Relaxed structures: Pna21 CdP2(100) on Pnma GdGaO3(100)

3 cells of CdP2(100) on 2 of GdGaO3(100), with [010] along [001]; the film is strained by −2.2% and −2.3% in the plane and +2.1% along its normal. The learned potential PET-MAD placed the film on the substrate, for up to three pairs of terminations. DFT then relaxed up to 6 Å on each side of the interface, with the rest of the substrate held and the rest of the film rigid, and the same atoms of each slab alone.

The interface (24 Cd, 28 Ga, 28 Gd, 84 O and 48 P atoms), relaxed in r2SCAN+rVV10:
212
Lattice="5.2852 0 0 0 15.1567 0 0 0 51.2" pbc="T T F"
O 3.55 0.148 6.534
O 3.549 3.644 6.532
O 3.55 7.726 6.534
O 3.549 11.223 6.532
O 0.559 1.896 7.145
O 0.559 9.474 7.145
Gd 2.801 5.686 7.163
Gd 2.801 13.264 7.163
Ga 5.169 0.131 7.499
Ga 5.168 3.662 7.497
O 4.969 5.684 7.496
Ga 5.169 7.709 7.499
Ga 5.168 11.24 7.497
O 4.969 13.263 7.496
Gd 2.694 1.897 7.622
Gd 2.694 9.476 7.622
O 1.566 4.185 8.464
O 1.566 7.183 8.464
O 1.566 11.763 8.464
O 1.566 14.762 8.464
O 4.279 0.395 9.167
O 4.276 3.39 9.164
O 4.279 7.973 9.167
O 4.276 10.969 9.164
Gd 0.147 5.684 9.78
Gd 0.147 13.263 9.78
O 2.079 1.895 9.935
O 2.079 9.474 9.935
Ga 2.631 0.022 10.133
Ga 2.631 3.769 10.134
Ga 2.631 7.6 10.133
Ga 2.631 11.347 10.134
O 3.182 5.684 10.262
O 3.182 13.262 10.262
Gd 5.202 1.895 10.547
Gd 5.202 9.473 10.547
O 1.068 4.203 11.269
O 1.069 7.164 11.269
O 1.068 11.782 11.269
O 1.069 14.742 11.269
O 3.69 0.392 11.806
O 3.69 3.397 11.806
O 3.69 7.971 11.806
O 3.69 10.975 11.806
Gd 2.554 5.684 12.563
Gd 2.554 13.262 12.563
O 0.527 1.895 12.745
O 0.527 9.473 12.745
Ga 0 0 12.911
Ga 0 3.789 12.911
Ga 0 7.578 12.911
Ga 0 11.367 12.911
O 4.758 5.684 13.077
O 4.758 13.262 13.077
Gd 2.731 1.895 13.259
Gd 2.731 9.473 13.259
O 1.595 4.181 14.016
O 1.595 7.186 14.016
O 1.595 11.76 14.016
O 1.595 14.764 14.016
O 4.238 0.392 14.57
O 4.238 3.397 14.57
O 4.238 7.971 14.57
O 4.238 10.975 14.57
Gd 0.088 5.684 15.327
Gd 0.088 13.262 15.327
O 2.115 1.895 15.509
O 2.115 9.473 15.509
Ga 2.643 0 15.675
Ga 2.643 3.789 15.675
Ga 2.643 7.578 15.675
Ga 2.643 11.367 15.675
O 3.17 5.684 15.841
O 3.17 13.262 15.841
Gd 5.197 1.895 16.023
Gd 5.197 9.473 16.023
O 1.048 4.181 16.78
O 1.048 7.186 16.78
O 1.048 11.76 16.78
O 1.048 14.764 16.78
O 3.69 0.392 17.334
O 3.69 3.397 17.334
O 3.69 7.971 17.334
O 3.69 10.975 17.334
Gd 2.554 5.684 18.091
Gd 2.554 13.262 18.091
O 0.527 1.895 18.273
O 0.527 9.473 18.273
Ga 0 0 18.439
Ga 0 3.789 18.439
Ga 0 7.578 18.439
Ga 0 11.367 18.439
O 4.758 5.684 18.605
O 4.758 13.262 18.605
Gd 2.731 1.895 18.787
Gd 2.731 9.473 18.787
O 1.595 4.181 19.544
O 1.595 7.186 19.544
O 1.595 11.76 19.544
O 1.595 14.764 19.544
O 4.226 0.388 20.105
O 4.225 3.399 20.123
O 4.226 7.96 20.115
O 4.229 10.986 20.097
Gd 0.083 5.676 20.838
Gd 0.075 13.268 20.812
O 2.134 1.887 21.07
O 2.148 9.481 21.066
Ga 2.634 -0.001 21.214
Ga 2.658 3.792 21.249
Ga 2.665 7.564 21.241
Ga 2.645 11.375 21.202
O 3.162 13.266 21.379
O 3.167 5.676 21.478
Gd 5.18 1.877 21.593
Gd 5.192 9.487 21.557
O 1.016 4.109 22.203
O 1.033 7.241 22.194
O 1.02 11.751 22.219
O 0.99 14.791 22.221
O 3.656 0.369 22.949
O 3.68 11 22.933
O 3.681 3.364 23.004
O 3.693 8.001 22.982
Gd 2.571 13.245 23.645
Ga 0.089 3.863 23.829
Gd 2.621 5.678 23.839
Ga 0.106 7.511 23.807
O 0.417 9.511 23.818
O 0.378 1.85 23.905
Ga 0.077 11.458 23.874
Ga 0.035 15.054 23.893
O 4.837 5.698 24.008
O 4.722 13.238 24.199
Gd 2.598 9.58 24.417
Gd 2.588 1.773 24.488
O 1.64 3.895 24.911
O 1.632 7.462 24.928
O 1.614 11.644 24.935
O 1.621 14.87 24.885
Cd 0.731 13.448 26.536
P 4.079 0.226 26.774
P 4.246 10.102 26.845
Cd 0.626 3.572 26.916
P 3.915 5.172 26.923
Cd 0.77 8.213 26.888
P 2.707 14.214 28
P 2.751 9.195 28.105
P 5.179 11.653 28.129
P 5.13 1.522 28.174
P 2.663 4.074 28.283
P 5.038 6.463 28.313
P 3.69 12.719 29.272
P 3.64 2.489 29.416
P 3.6 7.642 29.398
Cd 1.785 0.721 29.703
Cd 1.825 10.976 29.737
Cd 1.796 5.897 29.813
Cd 4.443 3.316 31.64
Cd 4.443 8.368 31.64
Cd 4.443 13.421 31.64
P 0.997 0.036 32.02
P 0.997 5.088 32.02
P 0.997 10.141 32.02
P 2.514 4.082 33.174
P 2.514 9.134 33.174
P 2.514 14.187 33.174
P 0.056 1.56 33.273
P 0.056 6.612 33.273
P 0.056 11.665 33.273
P 1.559 2.562 34.431
P 1.559 7.614 34.431
P 1.559 12.666 34.431
Cd 3.403 0.806 34.798
Cd 3.403 5.858 34.798
Cd 3.403 10.91 34.798
Cd 0.761 3.331 36.71
Cd 0.761 8.383 36.71
Cd 0.761 13.436 36.71
P 4.205 0.038 37.077
P 4.205 5.09 37.077
P 4.205 10.143 37.077
P 2.702 4.084 38.232
P 2.702 9.136 38.232
P 2.702 14.188 38.232
P 5.154 1.557 38.337
P 5.154 6.61 38.337
P 5.154 11.662 38.337
P 3.633 2.56 39.489
P 3.633 7.612 39.489
P 3.633 12.664 39.489
Cd 1.795 0.784 39.864
Cd 1.795 5.836 39.864
Cd 1.795 10.888 39.864
Cd 4.462 3.325 41.736
Cd 4.462 8.378 41.736
Cd 4.462 13.43 41.736
P 0.99 0.036 42.123
P 0.99 5.088 42.123
P 0.99 10.14 42.123
P 2.482 4.004 43.247
P 2.482 9.056 43.247
P 2.482 14.108 43.247
P 0.138 1.611 43.387
P 0.138 6.663 43.387
P 0.138 11.715 43.387
Cd 3.28 0.995 44.471
Cd 3.28 6.047 44.471
Cd 3.28 11.099 44.471
P 1.437 2.724 44.711
P 1.437 7.776 44.711
P 1.437 12.828 44.711

The strained slab of Pna21 CdP2(100) alone (24 Cd and 48 P atoms), relaxed in r2SCAN+rVV10:
72
Lattice="5.2852 0 0 0 15.1567 0 0 0 32" pbc="T T F"
P 4.006 0.156 7.02
P 4.006 5.209 7.022
P 4.008 10.261 7.019
Cd 0.572 8.553 7.25
Cd 0.571 13.604 7.25
Cd 0.57 3.499 7.251
P 2.71 4.098 8.355
P 2.713 9.152 8.354
P 2.711 14.203 8.354
P 5.062 1.445 8.473
P 5.064 6.499 8.472
P 5.063 11.55 8.473
P 3.588 2.53 9.62
P 3.588 7.582 9.619
P 3.588 12.634 9.619
Cd 1.76 0.767 10.002
Cd 1.76 5.82 10.003
Cd 1.761 10.872 10.002
Cd 4.391 3.278 11.888
Cd 4.391 8.331 11.888
Cd 4.391 13.383 11.888
P 0.945 5.051 12.268
P 0.945 10.103 12.268
P 0.945 15.155 12.268
P 2.462 4.044 13.422
P 2.462 9.097 13.422
P 2.462 14.149 13.422
P 0.004 1.522 13.521
P 0.004 6.575 13.521
P 0.004 11.627 13.521
P 1.507 2.524 14.679
P 1.507 7.577 14.679
P 1.507 12.629 14.679
Cd 3.351 0.768 15.046
Cd 3.351 5.82 15.046
Cd 3.351 10.873 15.046
Cd 0.709 3.293 16.958
Cd 0.709 8.346 16.958
Cd 0.709 13.398 16.958
P 4.153 0 17.325
P 4.153 5.053 17.325
P 4.153 10.105 17.325
P 2.65 4.046 18.48
P 2.65 9.098 18.48
P 2.65 14.151 18.48
P 5.102 1.52 18.585
P 5.102 6.572 18.585
P 5.102 11.624 18.585
P 3.581 2.522 19.738
P 3.581 7.574 19.738
P 3.581 12.627 19.738
Cd 1.743 0.746 20.112
Cd 1.743 5.798 20.112
Cd 1.743 10.85 20.112
Cd 4.41 3.288 21.984
Cd 4.41 8.34 21.984
Cd 4.41 13.392 21.984
P 0.938 5.05 22.371
P 0.938 10.103 22.371
P 0.938 15.155 22.371
P 2.43 3.966 23.495
P 2.43 9.018 23.495
P 2.43 14.071 23.495
P 0.086 1.573 23.635
P 0.086 6.625 23.635
P 0.086 11.677 23.635
Cd 3.228 0.957 24.719
Cd 3.228 6.009 24.719
Cd 3.228 11.061 24.719
P 1.385 2.686 24.959
P 1.385 7.738 24.959
P 1.385 12.79 24.959
